Relaxed point defects in Hf2GeS4Se (P21/m)

Each is one defect in a periodic cell, named by the atoms that it adds and removes. Nearby atoms may have rearranged, and its site needn't be the most stable one. Unless it was free, the lattice is the bulk crystal's, which may come from another functional.

One S vacancy (Ge12Hf24S47Se12, charge +2), relaxed in r2SCAN+rVV10:
95
Lattice="-11.8428 0 -0.1434 -5.9214 10.989 -0.0717 1.9351 0 -16.9303" pbc="T T T"
S -8.495 0.91 -16.522
S -8.492 4.576 -16.522
S -8.5 8.24 -16.514
S -2.582 0.906 -16.427
S -2.583 4.582 -16.429
S -2.582 8.238 -16.445
Hf -9.96 10.036 -15.557
Hf -9.937 2.744 -15.521
Hf -9.946 6.387 -15.515
Hf -4.038 6.439 -15.487
Hf -4.013 2.741 -15.412
Hf -4.029 10.089 -15.444
S -11.376 4.567 -14.468
S -11.381 8.228 -14.47
S -5.46 8.245 -14.398
S -5.431 0.907 -14.331
S 0.464 0.922 -14.325
S -5.431 4.579 -14.332
S -14.47 10.064 -13.457
S -8.529 2.743 -13.392
S -8.545 6.416 -13.382
S -8.472 10.008 -13.401
S -2.638 2.741 -13.27
S -2.551 6.467 -13.331
Hf -3.901 0.74 -12.386
Hf -9.977 0.938 -12.364
Hf -9.971 4.553 -12.367
Hf -3.899 4.744 -12.388
Hf -10.018 8.164 -12.354
Hf -4.093 8.313 -12.285
S -11.39 2.749 -11.278
S -11.392 6.389 -11.254
S -5.471 6.358 -11.267
S -11.403 10.118 -11.348
S -5.469 10.086 -11.18
Se -8.398 0.923 -10.201
Se -8.395 4.578 -10.197
Se -14.369 8.175 -10.247
Se -8.464 8.313 -10.163
Se -2.704 1.049 -10.018
Ge -4.564 2.75 -9.975
Se -2.692 4.434 -10.021
Ge -9.943 2.749 -9.361
Ge -15.837 10.067 -9.409
Ge -10.058 10.102 -9.384
Ge -9.93 6.421 -9.333
Ge -4.112 6.382 -9.313
Ge -5.774 4.488 -7.753
Ge -11.765 4.577 -7.841
Ge -5.796 8.212 -7.766
Ge -11.72 8.267 -7.828
Ge 0.084 0.916 -7.695
Ge -5.777 0.992 -7.746
Se -13.24 10.145 -7.074
Se -7.312 6.326 -7.016
Se -13.29 6.453 -7.04
Se -7.369 10.028 -6.98
Se -7.376 2.742 -6.925
Se -1.456 2.746 -6.873
S -10.345 0.91 -5.907
S -10.346 4.58 -5.912
S -10.318 8.248 -5.903
S -4.386 0.936 -5.83
S -4.387 4.552 -5.834
S -4.4 8.228 -5.834
Hf -11.758 6.408 -4.851
Hf -11.764 2.747 -4.845
Hf -5.81 6.4 -4.759
Hf -11.728 10.08 -4.826
Hf -5.842 10.069 -4.786
Hf -5.824 2.746 -4.728
S -7.276 0.911 -3.751
S -13.211 4.587 -3.834
S -7.278 4.577 -3.753
S -7.286 8.214 -3.773
S -13.204 8.261 -3.842
S -1.368 0.901 -3.695
S -16.306 10.063 -2.803
S -10.376 2.744 -2.723
S -10.379 6.412 -2.726
S -10.376 10.075 -2.716
S -4.449 2.745 -2.628
S -4.456 6.405 -2.648
Hf -11.829 0.92 -1.72
Hf -11.828 4.566 -1.718
Hf -11.832 8.217 -1.726
Hf -5.914 8.259 -1.655
Hf -5.907 0.917 -1.621
Hf -5.908 4.572 -1.623
S -13.274 6.403 -0.697
S -13.284 10.069 -0.685
S -7.35 2.743 -0.591
S -1.432 2.744 -0.553
S -7.366 6.405 -0.614
S -7.356 10.073 -0.627

One S vacancy (Ge12Hf24S47Se12, charge +1, atomic moments summing to 0.6 μB), relaxed in r2SCAN+rVV10:
95
Lattice="-11.8428 0 -0.1434 -5.9214 10.989 -0.0717 1.9351 0 -16.9303" pbc="T T T"
S -8.496 0.91 -16.514
S -8.495 4.579 -16.515
S -8.501 8.243 -16.51
S -2.58 0.906 -16.437
S -2.58 4.583 -16.439
S -2.58 8.233 -16.439
Hf -9.933 2.744 -15.506
Hf -9.945 6.396 -15.505
Hf -4.035 6.427 -15.478
Hf -9.957 10.046 -15.549
Hf -4.01 2.743 -15.422
Hf -4.025 10.079 -15.435
S -11.372 4.57 -14.461
S -11.377 8.236 -14.467
S -5.454 8.238 -14.395
S -5.431 0.919 -14.338
S 0.469 0.918 -14.322
S -5.431 4.566 -14.337
S -14.463 10.065 -13.458
S -8.521 2.743 -13.388
S -8.538 6.415 -13.385
S -8.479 10.026 -13.4
S -2.607 2.742 -13.31
S -2.558 6.445 -13.328
Hf -3.904 0.78 -12.37
Hf -9.97 0.931 -12.363
Hf -9.963 4.557 -12.363
Hf -3.906 4.699 -12.371
Hf -10.002 8.181 -12.349
Hf -4.076 8.292 -12.279
S -11.38 2.747 -11.281
S -11.377 6.391 -11.257
S -5.456 6.358 -11.265
S -11.384 10.118 -11.345
S -5.456 10.083 -11.186
Se -14.354 8.19 -10.26
Se -8.39 0.924 -10.211
Se -8.382 4.564 -10.208
Se -8.442 8.288 -10.185
Se -2.653 1.033 -10.043
Ge -4.528 2.745 -9.992
Se -2.651 4.45 -10.042
Ge -9.932 2.746 -9.362
Ge -15.827 10.067 -9.41
Ge -10.022 10.101 -9.379
Ge -9.91 6.411 -9.337
Ge -4.089 6.379 -9.305
Ge -5.813 0.976 -7.78
Ge -5.814 4.518 -7.778
Ge -11.77 4.571 -7.828
Ge -5.828 8.229 -7.761
Ge -11.748 8.253 -7.833
Ge 0.072 0.923 -7.683
Se -13.306 6.425 -7.025
Se -7.356 6.378 -6.976
Se -13.276 10.103 -7.048
Se -7.387 10.06 -6.954
Se -7.395 2.746 -6.93
Se -1.474 2.747 -6.87
S -10.343 0.911 -5.899
S -10.344 4.58 -5.9
S -10.339 8.245 -5.901
S -4.408 0.934 -5.84
S -4.407 4.557 -5.84
S -4.419 8.235 -5.829
Hf -11.769 6.407 -4.852
Hf -11.768 2.746 -4.849
Hf -5.836 2.747 -4.758
Hf -5.83 6.393 -4.778
Hf -11.75 10.088 -4.85
Hf -5.849 10.075 -4.782
S -13.214 4.579 -3.824
S -7.289 8.224 -3.76
S -13.209 8.254 -3.831
S -7.287 0.916 -3.747
S -1.372 0.91 -3.68
S -7.289 4.574 -3.748
S -16.305 10.065 -2.796
S -10.38 2.744 -2.722
S -10.383 6.413 -2.723
S -4.461 6.405 -2.651
S -10.382 10.074 -2.723
S -4.456 2.745 -2.64
Hf -11.828 0.918 -1.715
Hf -11.828 4.57 -1.715
Hf -11.829 8.229 -1.729
Hf -5.909 8.249 -1.657
Hf -5.905 0.918 -1.634
Hf -5.905 4.571 -1.636
S -13.269 6.405 -0.689
S -13.282 10.073 -0.683
S -7.347 2.744 -0.603
S -7.362 6.402 -0.611
S -7.349 10.07 -0.618
S -1.426 2.744 -0.538

One Se vacancy (Ge12Hf24S48Se11, charge +2), loosely relaxed in r2SCAN+rVV10:
95
Lattice="-11.8428 0 -0.1434 -5.9214 10.989 -0.0717 1.9351 0 -16.9303" pbc="T T T"
S -14.394 8.23 -16.579
S -8.486 0.914 -16.513
S -8.471 4.585 -16.508
S -8.495 8.244 -16.515
S -2.581 0.917 -16.45
S -2.57 4.575 -16.444
Hf -9.911 2.801 -15.568
Hf -9.943 6.427 -15.501
Hf -3.989 10.017 -15.496
Hf -9.945 10.08 -15.502
Hf -4.022 2.741 -15.431
Hf -4.02 6.386 -15.426
S 0.34 0.912 -14.469
S -11.39 4.575 -14.502
S -11.388 8.24 -14.474
S -5.465 0.918 -14.398
S -5.467 4.578 -14.397
S -5.466 8.241 -14.431
S -8.574 6.381 -13.366
S -8.564 10.064 -13.379
S -14.559 10.165 -13.414
S -8.639 2.656 -13.339
S -2.638 2.756 -13.306
S -2.647 6.441 -13.293
Hf -10.269 0.914 -12.614
Hf -10.046 4.568 -12.372
Hf -10.009 8.24 -12.355
Hf -4.078 0.916 -12.284
Hf -4.079 4.578 -12.286
Hf -4.123 8.249 -12.301
S -11.493 2.734 -11.311
S -11.435 6.396 -11.277
S -11.414 10.074 -11.268
S -5.49 2.751 -11.198
S -5.51 6.424 -11.208
S -5.576 10.085 -11.249
Se -8.502 4.455 -10.171
Se -8.446 8.198 -10.183
Se -14.421 8.372 -10.236
Se -2.513 0.915 -10.108
Se -2.516 4.627 -10.104
Ge -15.996 10.172 -9.51
Ge -10.07 2.664 -9.423
Ge -9.981 6.372 -9.387
Ge -9.961 10.059 -9.367
Ge -4.038 2.766 -9.296
Ge -4.058 6.462 -9.318
Ge -5.765 0.907 -7.786
Ge -11.615 4.455 -7.803
Ge -5.748 4.605 -7.773
Ge -11.673 8.208 -7.847
Ge -0.033 0.91 -7.655
Ge -5.688 8.354 -7.727
Se -13.185 6.304 -7.119
Se -13.246 10.036 -7.087
Se -7.324 2.778 -7.02
Se -7.261 6.511 -7.041
Se -7.394 10.02 -6.919
Se -1.478 2.785 -6.849
S -10.356 0.913 -5.94
S -10.271 4.544 -5.881
S -10.3 8.224 -5.901
S -4.393 0.912 -5.846
S -4.378 4.589 -5.825
S -4.345 8.27 -5.808
Hf -11.745 10.068 -4.859
Hf -11.735 2.733 -4.808
Hf -5.825 2.747 -4.785
Hf -11.724 6.411 -4.836
Hf -5.798 6.407 -4.759
Hf -5.812 10.087 -4.735
S -13.189 8.219 -3.859
S -7.277 0.912 -3.791
S -13.188 4.58 -3.826
S -7.266 4.595 -3.787
S -7.266 8.234 -3.754
S -1.353 0.911 -3.679
S -16.276 10.069 -2.789
S -10.356 2.749 -2.72
S -4.46 2.746 -2.662
S -10.355 6.408 -2.728
S -4.432 6.408 -2.652
S -10.379 10.071 -2.734
Hf -11.801 0.914 -1.697
Hf -11.814 4.6 -1.723
Hf -5.893 8.218 -1.65
Hf -11.827 8.252 -1.7
Hf -5.91 0.912 -1.643
Hf -5.906 4.565 -1.626
S -13.264 6.408 -0.701
S -13.276 10.067 -0.703
S -7.354 2.747 -0.63
S -1.418 2.744 -0.559
S -7.341 6.409 -0.626
S -7.339 10.071 -0.631

One Hf vacancy (Ge12Hf23S48Se12, charge -4), loosely relaxed in r2SCAN+rVV10:
95
Lattice="-11.8428 0 -0.1434 -5.9214 10.989 -0.0717 1.9351 0 -16.9303" pbc="T T T"
S -8.46 4.588 -16.551
S -14.383 8.227 -16.622
S -8.443 0.913 -16.538
S -2.53 0.915 -16.469
S -2.536 4.571 -16.479
S -8.458 8.245 -16.549
Hf -9.868 6.37 -15.468
Hf -9.877 10.061 -15.496
Hf -3.957 2.756 -15.423
Hf -3.947 6.442 -15.396
Hf -9.895 2.663 -15.348
Hf -3.972 10.15 -15.273
S -11.34 4.588 -14.478
S -11.319 8.241 -14.502
S -5.405 0.913 -14.433
S 0.486 0.912 -14.423
S -5.399 4.571 -14.43
S -5.419 8.224 -14.406
S -14.368 9.964 -13.499
S -8.451 2.852 -13.429
S -8.499 6.429 -13.391
S -8.494 10.079 -13.408
S -2.574 2.731 -13.337
S -2.575 6.383 -13.319
Hf -9.937 8.199 -12.372
Hf -4.021 0.909 -12.31
Hf -9.933 4.411 -12.34
Hf -4.012 4.613 -12.301
Hf -4.01 8.405 -12.271
S -11.373 10.079 -11.351
S -5.45 2.732 -11.281
S -11.366 6.436 -11.339
S -5.445 6.378 -11.276
S -11.401 2.833 -11.229
S -5.48 9.976 -11.15
Se -14.349 8.204 -10.22
Se -8.44 8.257 -10.179
Se -8.424 0.91 -10.122
Se -2.503 0.91 -10.132
Se -8.429 4.603 -10.146
Se -2.519 4.555 -10.108
Ge -15.936 10.046 -9.473
Ge -10.02 2.759 -9.406
Ge -10.01 6.435 -9.395
Ge -10.016 10.102 -9.378
Ge -4.092 2.708 -9.306
Ge -4.093 6.373 -9.328
Ge -6.575 0.924 -8.307
Ge -11.759 4.569 -7.86
Ge -11.86 8.274 -7.858
Ge -5.95 4.551 -7.784
Ge -5.851 8.254 -7.783
Ge 0.131 0.915 -7.715
Se -13.343 6.422 -7.005
Se -13.417 10.055 -6.966
Se -7.386 10.089 -6.953
Se -1.457 2.739 -6.886
Se -7.505 2.776 -6.881
Se -7.429 6.405 -6.926
S -10.365 0.913 -5.884
S -4.466 0.917 -5.864
S -10.387 4.595 -5.893
S -4.465 4.58 -5.882
S -10.385 8.242 -5.95
S -4.47 8.226 -5.822
Hf -11.697 10.14 -4.877
Hf -5.776 2.688 -4.805
Hf -11.792 2.756 -4.836
Hf -11.807 6.432 -4.838
Hf -5.888 6.391 -4.764
Hf -5.876 10.066 -4.762
S -7.283 4.537 -3.751
S -13.22 4.588 -3.82
S -13.202 8.282 -3.825
S -7.268 0.914 -3.732
S -1.373 0.917 -3.667
S -7.301 8.231 -3.746
S -10.385 6.421 -2.759
S -16.306 10.075 -2.816
S -10.383 2.746 -2.744
S -4.435 2.748 -2.666
S -4.465 6.397 -2.687
S -10.359 10.072 -2.737
Hf -11.829 0.916 -1.651
Hf -11.81 4.556 -1.658
Hf -11.815 8.231 -1.709
Hf -5.866 0.917 -1.629
Hf -5.893 4.585 -1.638
Hf -5.889 8.264 -1.587
S -13.235 2.76 -0.69
S -13.239 6.414 -0.685
S -13.232 10.077 -0.693
S -7.313 2.74 -0.621
S -7.316 6.401 -0.613
S -7.312 10.059 -0.617

One Ge vacancy (Ge11Hf24S48Se12, charge -2), relaxed in r2SCAN+rVV10:
95
Lattice="-11.8428 0 -0.1434 -5.9214 10.989 -0.0717 1.9351 0 -16.9303" pbc="T T T"
S -14.4 8.24 -16.612
S -8.48 0.923 -16.529
S -2.56 0.917 -16.471
S -8.478 4.57 -16.528
S -2.56 4.579 -16.472
S -8.477 8.243 -16.541
Hf -9.902 6.374 -15.458
Hf -9.907 10.057 -15.507
Hf -9.941 2.746 -15.437
Hf -3.995 2.747 -15.44
Hf -3.986 6.425 -15.435
Hf -3.986 10.108 -15.387
S -11.356 4.587 -14.496
S -11.343 8.238 -14.482
S -5.434 0.91 -14.427
S 0.484 0.905 -14.353
S -5.433 4.581 -14.427
S -5.425 8.241 -14.409
S -14.446 10.087 -13.461
S -8.515 2.744 -13.392
S -8.521 6.391 -13.386
S -8.512 10.077 -13.41
S -2.608 2.744 -13.35
S -2.59 6.405 -13.338
Hf -9.929 8.206 -12.366
Hf -4.045 0.907 -12.31
Hf -4.039 4.583 -12.312
Hf -4.013 8.272 -12.292
Hf -9.994 0.992 -12.222
Hf -9.996 4.493 -12.224
S -11.491 2.744 -11.469
S -5.459 2.747 -11.259
S -11.378 6.418 -11.299
S -5.447 6.41 -11.262
S -11.37 10.064 -11.334
S -5.457 10.061 -11.222
Se -14.337 8.233 -10.267
Se -8.463 0.969 -10.159
Se -8.469 4.514 -10.153
Se -8.413 8.242 -10.196
Se -2.501 0.917 -10.141
Se -2.496 4.57 -10.143
Ge -15.816 10.181 -9.47
Ge -9.9 6.297 -9.4
Ge -9.963 10.058 -9.404
Ge -4.048 2.745 -9.323
Ge -4.041 6.416 -9.331
Ge -11.753 4.545 -7.877
Ge -11.774 8.228 -7.872
Ge -5.944 0.92 -7.811
Ge -5.95 4.582 -7.813
Ge -5.846 8.264 -7.802
Ge 0.098 0.961 -7.732
Se -13.295 6.363 -7.046
Se -13.341 10.053 -7.013
Se -7.369 10.128 -6.98
Se -7.454 2.748 -6.935
Se -7.417 6.442 -6.941
Se -1.51 2.75 -6.833
S -10.367 0.938 -5.886
S -4.48 0.912 -5.873
S -10.37 4.559 -5.892
S -4.482 4.584 -5.877
S -10.372 8.236 -5.917
S -4.447 8.251 -5.846
Hf -11.778 6.391 -4.856
Hf -11.789 10.066 -4.855
Hf -11.816 2.75 -4.837
Hf -5.869 2.749 -4.806
Hf -5.865 6.422 -4.784
Hf -5.857 10.095 -4.786
S -7.303 0.913 -3.751
S -13.234 4.59 -3.806
S -7.303 4.585 -3.752
S -13.219 8.233 -3.826
S -7.298 8.252 -3.755
S -1.391 0.905 -3.666
S -16.311 10.078 -2.812
S -10.398 2.748 -2.729
S -4.471 2.748 -2.682
S -10.388 6.407 -2.739
S -4.469 6.413 -2.677
S -10.391 10.073 -2.749
Hf -11.831 0.922 -1.684
Hf -11.83 4.573 -1.682
Hf -11.826 8.225 -1.699
Hf -5.902 0.914 -1.646
Hf -5.902 4.582 -1.648
Hf -5.906 8.26 -1.627
S -13.257 6.415 -0.685
S -13.259 10.071 -0.693
S -7.341 2.747 -0.631
S -7.338 6.411 -0.622
S -7.338 10.068 -0.615
S -1.422 2.747 -0.547

One interstitial S atom (Ge12Hf24S49Se12, charge -2), loosely relaxed in r2SCAN+rVV10:
97
Lattice="-11.8428 0 -0.1434 -5.9214 10.989 -0.0717 1.9351 0 -16.9303" pbc="T T T"
S -8.376 4.714 -16.577
S -14.435 8.352 -16.559
S -8.516 0.806 -16.49
S -2.615 0.849 -16.453
S -2.456 4.444 -16.507
S -8.534 8.31 -16.524
Hf -9.64 2.781 -15.516
Hf -9.918 6.422 -15.508
Hf -10.089 10.073 -15.536
Hf -4 2.736 -15.434
Hf -3.719 6.377 -15.443
Hf -4.412 10.069 -15.268
S 0.458 1.347 -14.564
S -5.467 7.807 -14.635
S -5.551 0.961 -14.459
S -11.292 4.599 -14.532
S -5.374 4.558 -14.459
S -11.471 8.194 -14.531
S -14.586 10.071 -13.484
S -8.583 6.459 -13.37
S -8.814 10.073 -13.411
S -8.553 2.686 -13.296
S -2.667 2.698 -13.297
S -5.97 10.073 -13.28
S -2.632 6.471 -13.222
Hf -10.314 0.791 -12.411
Hf -9.993 4.545 -12.397
Hf -10.142 8.224 -12.381
Hf -4.226 0.925 -12.308
Hf -4.071 4.613 -12.325
Hf -4.396 8.364 -12.339
S -11.458 2.79 -11.287
S -11.455 6.365 -11.298
S -11.514 10.07 -11.267
S -5.531 2.792 -11.229
S -5.538 6.368 -11.211
S -5.331 10.074 -10.667
Se -8.468 0.931 -10.253
Se -14.391 8.218 -10.327
Se -8.497 8.254 -10.256
Se -2.576 0.897 -10.187
Se -8.459 4.584 -10.206
Se -2.535 4.565 -10.134
Ge -9.971 2.712 -9.397
Ge -9.998 6.406 -9.399
Ge -10.014 10.071 -9.392
Ge -4.076 2.745 -9.329
Ge -4.049 6.437 -9.326
Ge -15.604 10.069 -9.107
Ge -11.768 4.566 -7.869
Ge -11.777 8.23 -7.878
Ge -5.863 0.935 -7.807
Ge -5.842 4.599 -7.794
Ge 0.196 0.891 -7.663
Ge -5.722 8.27 -7.733
Se -7.389 2.758 -6.951
Se -13.31 6.409 -7.025
Se -7.343 6.447 -6.959
Se -13.28 10.075 -7.018
Se -7.32 10.074 -6.952
Se -1.422 2.714 -6.888
S -10.337 8.24 -5.952
S -4.417 0.92 -5.882
S -10.341 4.581 -5.936
S -4.418 4.58 -5.86
S -10.303 0.921 -5.83
S -4.383 8.24 -5.756
Hf -11.746 6.411 -4.863
Hf -11.725 10.077 -4.86
Hf -11.746 2.748 -4.836
Hf -5.825 2.75 -4.791
Hf -5.827 6.414 -4.763
Hf -5.837 10.078 -4.731
S -13.19 8.25 -3.855
S -7.27 0.91 -3.783
S -13.177 4.591 -3.829
S -7.257 4.568 -3.759
S -1.35 0.93 -3.669
S -7.27 8.233 -3.739
S -10.345 6.448 -2.771
S -16.289 10.074 -2.779
S -10.339 2.741 -2.735
S -4.424 2.711 -2.699
S -4.419 6.421 -2.662
S -10.364 10.075 -2.75
Hf -11.805 0.916 -1.653
Hf -5.894 0.92 -1.653
Hf -11.76 4.582 -1.714
Hf -11.814 8.24 -1.725
Hf -5.84 4.576 -1.645
Hf -5.883 8.242 -1.58
S -13.311 10.073 -0.777
S -13.16 2.802 -0.704
S -7.317 2.752 -0.653
S -13.238 6.406 -0.724
S -7.4 10.074 -0.668
S -7.237 6.354 -0.631

One interstitial Se atom (Ge12Hf24S48Se13, charge -2), loosely relaxed in r2SCAN+rVV10:
97
Lattice="-11.8428 0 -0.1434 -5.9214 10.989 -0.0717 1.9351 0 -16.9303" pbc="T T T"
S -8.349 4.735 -16.576
S -14.395 8.353 -16.566
S -8.474 0.805 -16.496
S -2.429 4.424 -16.503
S -8.548 8.327 -16.509
S -2.626 0.83 -16.437
Hf -10.148 10.072 -15.554
Hf -9.581 2.783 -15.513
Hf -9.918 6.421 -15.511
Hf -4 2.735 -15.439
Hf -3.662 6.375 -15.442
Hf -4.369 10.071 -15.283
S 0.513 1.359 -14.572
S -5.413 7.797 -14.644
S -5.583 0.982 -14.475
S -11.269 4.586 -14.534
S -5.351 4.571 -14.465
S -11.503 8.172 -14.546
S -14.576 10.07 -13.478
S -8.602 6.482 -13.36
S -8.925 10.075 -13.409
S -8.522 2.703 -13.279
S -2.685 2.675 -13.29
Se -6.119 10.074 -13.273
S -2.602 6.454 -13.207
Hf -10.277 0.811 -12.405
Hf -9.984 4.551 -12.393
Hf -10.205 8.214 -12.374
Hf -4.293 0.937 -12.302
Hf -4.062 4.606 -12.323
Hf -4.361 8.346 -12.332
S -11.443 2.787 -11.281
S -11.473 6.339 -11.282
S -5.551 2.82 -11.21
S -5.523 6.369 -11.207
S -11.55 10.071 -11.239
S -5.277 10.075 -10.661
Se -14.368 8.206 -10.314
Se -8.517 8.262 -10.274
Se -8.444 0.942 -10.241
Se -2.597 0.892 -10.206
Se -8.448 4.597 -10.201
Se -2.528 4.552 -10.13
Ge -9.955 2.72 -9.393
Ge -9.997 6.408 -9.396
Ge -10.022 10.072 -9.385
Ge -4.075 2.743 -9.325
Ge -4.035 6.429 -9.321
Ge -15.567 10.07 -9.095
Ge -11.743 4.565 -7.867
Ge -11.758 8.229 -7.876
Ge -5.846 0.936 -7.807
Ge -5.82 4.599 -7.793
Ge 0.239 0.89 -7.662
Ge -5.682 8.272 -7.736
Se -13.286 6.405 -7.021
Se -7.313 6.454 -6.961
Se -13.253 10.074 -7.008
Se -7.283 10.075 -6.96
Se -1.391 2.709 -6.89
Se -7.366 2.761 -6.945
S -10.314 8.242 -5.955
S -4.394 0.918 -5.888
S -10.31 4.582 -5.94
S -4.388 4.577 -5.866
S -10.267 0.922 -5.829
S -4.347 8.238 -5.758
Hf -11.717 6.41 -4.864
Hf -11.697 10.077 -4.856
Hf -11.712 2.749 -4.84
Hf -5.795 2.751 -4.791
Hf -5.793 6.412 -4.768
Hf -5.803 10.077 -4.738
S -13.164 8.246 -3.86
S -7.243 0.913 -3.787
S -13.144 4.588 -3.831
S -7.223 4.57 -3.759
S -1.314 0.929 -3.67
S -7.234 8.232 -3.742
S -10.32 6.457 -2.768
S -16.256 10.076 -2.785
S -10.305 2.747 -2.739
S -4.397 2.702 -2.697
S -4.384 6.413 -2.667
S -10.342 10.075 -2.742
Hf -11.768 0.921 -1.659
Hf -5.876 0.92 -1.652
Hf -11.729 4.583 -1.715
Hf -11.798 8.24 -1.725
Hf -5.807 4.574 -1.643
Hf -5.845 8.239 -1.589
S -13.32 10.074 -0.811
S -13.117 2.802 -0.698
S -7.302 2.758 -0.665
S -13.221 6.399 -0.736
S -7.363 10.073 -0.675
S -7.194 6.356 -0.628

One interstitial Hf atom (Ge12Hf25S48Se12, charge +4), relaxed in r2SCAN+rVV10:
97
Lattice="-11.8428 0 -0.1434 -5.9214 10.989 -0.0717 1.9351 0 -16.9303" pbc="T T T"
S -8.415 0.974 -16.569
S -14.342 8.184 -16.639
S -8.485 4.618 -16.535
S -2.561 4.552 -16.461
S -8.517 8.33 -16.48
S -2.603 0.827 -16.414
Hf -9.872 2.808 -15.568
Hf -15.476 10.075 -15.575
Hf -9.985 6.346 -15.462
Hf -3.964 6.351 -15.493
Hf -10.299 10.074 -15.509
Hf -6.968 10.076 -15.481
Hf -4.052 2.813 -15.395
S -11.365 4.539 -14.474
S 0.509 0.827 -14.382
S -5.512 0.978 -14.369
S -5.45 4.611 -14.406
S -11.437 8.182 -14.439
S -5.405 8.336 -14.449
S -8.556 10.073 -13.497
S -8.537 2.704 -13.421
S -8.527 6.414 -13.413
S -2.621 6.455 -13.351
S -14.363 10.075 -13.401
S -2.602 2.749 -13.339
Hf -9.911 0.913 -12.269
Hf -9.924 4.541 -12.348
Hf -4.008 4.613 -12.279
Hf -9.992 8.156 -12.304
Hf -4.067 0.996 -12.238
Hf -3.99 8.242 -12.197
S -11.367 2.733 -11.312
S -11.369 6.374 -11.283
S -11.344 10.074 -11.344
S -5.45 2.781 -11.219
S -5.45 6.427 -11.243
S -5.45 10.076 -11.236
Se -8.411 0.904 -10.164
Se -2.48 0.907 -10.154
Se -8.385 4.561 -10.211
Se -14.337 8.246 -10.233
Se -8.402 8.248 -10.224
Se -2.472 4.592 -10.14
Ge -9.954 2.759 -9.357
Ge -9.913 6.397 -9.357
Ge -15.911 10.072 -9.408
Ge -9.955 10.072 -9.376
Ge -3.998 2.755 -9.292
Ge -4.042 6.395 -9.285
Ge -5.86 0.923 -7.778
Ge -11.806 4.587 -7.838
Ge -5.876 4.578 -7.76
Ge -11.78 8.242 -7.85
Ge -5.88 8.25 -7.753
Ge 0.038 0.917 -7.685
Se -13.336 6.423 -7.017
Se -13.319 10.077 -7.032
Se -7.412 2.746 -6.944
Se -1.508 2.754 -6.879
Se -7.424 6.411 -6.949
Se -7.426 10.077 -6.939
S -10.378 0.921 -5.9
S -4.425 0.928 -5.853
S -10.369 4.574 -5.912
S -10.347 8.234 -5.924
S -4.443 4.587 -5.835
S -4.457 8.242 -5.825
Hf -11.809 2.759 -4.881
Hf -11.779 6.405 -4.886
Hf -11.749 10.076 -4.91
Hf -5.856 2.758 -4.812
Hf -5.886 6.403 -4.806
Hf -5.874 10.078 -4.789
S -13.236 8.257 -3.856
S -7.317 0.903 -3.787
S -13.244 4.596 -3.825
S -7.322 4.564 -3.753
S -1.398 0.923 -3.658
S -7.32 8.238 -3.731
S -16.351 10.074 -2.769
S -4.472 2.731 -2.655
S -10.388 2.786 -2.744
S -10.396 6.429 -2.729
S -4.467 6.379 -2.669
S -10.392 10.076 -2.735
Hf -5.953 0.915 -1.758
Hf -11.795 1.004 -1.788
Hf -11.87 8.246 -1.827
Hf -5.94 4.543 -1.677
Hf -11.865 4.618 -1.749
Hf -5.88 8.158 -1.713
S -13.337 10.073 -0.757
S -13.253 6.457 -0.671
S -7.33 2.705 -0.598
S -7.351 6.409 -0.61
S -1.423 2.747 -0.537
S -7.317 10.075 -0.522

One interstitial Hf atom (Ge12Hf25S48Se12, charge +3, atomic moments summing to 0.6 μB), relaxed in r2SCAN+rVV10:
97
Lattice="-11.8428 0 -0.1434 -5.9214 10.989 -0.0717 1.9351 0 -16.9303" pbc="T T T"
S -8.441 0.952 -16.56
S -14.356 8.206 -16.63
S -8.488 4.606 -16.536
S -2.565 4.565 -16.466
S -8.482 8.281 -16.508
S -2.572 0.872 -16.435
Hf -9.874 2.793 -15.563
Hf -9.977 6.366 -15.465
Hf -3.973 6.364 -15.488
Hf -10.158 10.082 -15.509
Hf -6.967 10.074 -15.478
Hf -4.037 2.797 -15.4
Hf -3.767 10.064 -15.441
S -11.361 4.552 -14.476
S -11.409 8.206 -14.451
S 0.48 0.871 -14.359
S -5.49 0.952 -14.38
S -5.441 4.596 -14.403
S -5.434 8.292 -14.432
S -8.534 2.709 -13.42
S -8.522 6.411 -13.411
S -2.617 6.445 -13.352
S -14.387 10.073 -13.435
S -8.525 10.075 -13.448
S -2.596 2.747 -13.339
Hf -9.931 4.542 -12.356
Hf -9.917 0.905 -12.296
Hf -4.071 0.987 -12.254
Hf -4.012 4.61 -12.283
Hf -9.991 8.168 -12.324
Hf -3.989 8.247 -12.22
S -11.366 2.734 -11.313
S -11.368 6.38 -11.293
S -11.345 10.073 -11.339
S -5.448 2.777 -11.223
S -5.444 6.424 -11.24
S -5.457 10.072 -11.245
Se -8.41 0.901 -10.176
Se -8.388 4.561 -10.212
Se -14.332 8.249 -10.243
Se -8.402 8.241 -10.219
Se -2.48 0.912 -10.15
Se -2.469 4.588 -10.138
Ge -9.951 2.754 -9.366
Ge -9.917 6.399 -9.363
Ge -15.909 10.071 -9.425
Ge -9.946 10.072 -9.38
Ge -3.997 2.75 -9.293
Ge -4.031 6.396 -9.289
Ge -5.857 0.921 -7.775
Ge -11.805 4.587 -7.838
Ge -5.88 4.58 -7.764
Ge -11.776 8.245 -7.846
Ge -5.883 8.248 -7.755
Ge 0.037 0.919 -7.686
Se -13.334 6.426 -7.018
Se -13.319 10.077 -7.028
Se -7.413 2.743 -6.947
Se -1.508 2.756 -6.879
Se -7.427 6.411 -6.949
Se -7.427 10.078 -6.94
S -10.381 0.917 -5.9
S -10.375 4.574 -5.907
S -10.351 8.237 -5.915
S -4.43 0.927 -5.845
S -4.449 4.589 -5.834
S -4.461 8.246 -5.824
Hf -11.811 2.753 -4.873
Hf -11.782 6.407 -4.874
Hf -11.756 10.078 -4.897
Hf -5.859 2.759 -4.803
Hf -5.889 6.409 -4.799
Hf -5.881 10.078 -4.78
S -7.318 0.906 -3.778
S -13.244 4.593 -3.822
S -7.322 4.567 -3.751
S -13.235 8.26 -3.845
S -1.401 0.924 -3.66
S -7.32 8.236 -3.732
S -16.349 10.074 -2.777
S -4.476 2.734 -2.66
S -10.394 2.778 -2.742
S -10.398 6.428 -2.732
S -4.472 6.385 -2.668
S -10.389 10.078 -2.735
Hf -11.801 0.989 -1.768
Hf -11.866 8.257 -1.8
Hf -5.954 0.91 -1.734
Hf -5.935 4.544 -1.669
Hf -11.859 4.62 -1.74
Hf -5.879 8.17 -1.693
S -13.254 6.453 -0.672
S -13.317 10.075 -0.728
S -7.332 2.711 -0.598
S -7.355 6.408 -0.613
S -7.349 10.073 -0.574
S -1.426 2.75 -0.539
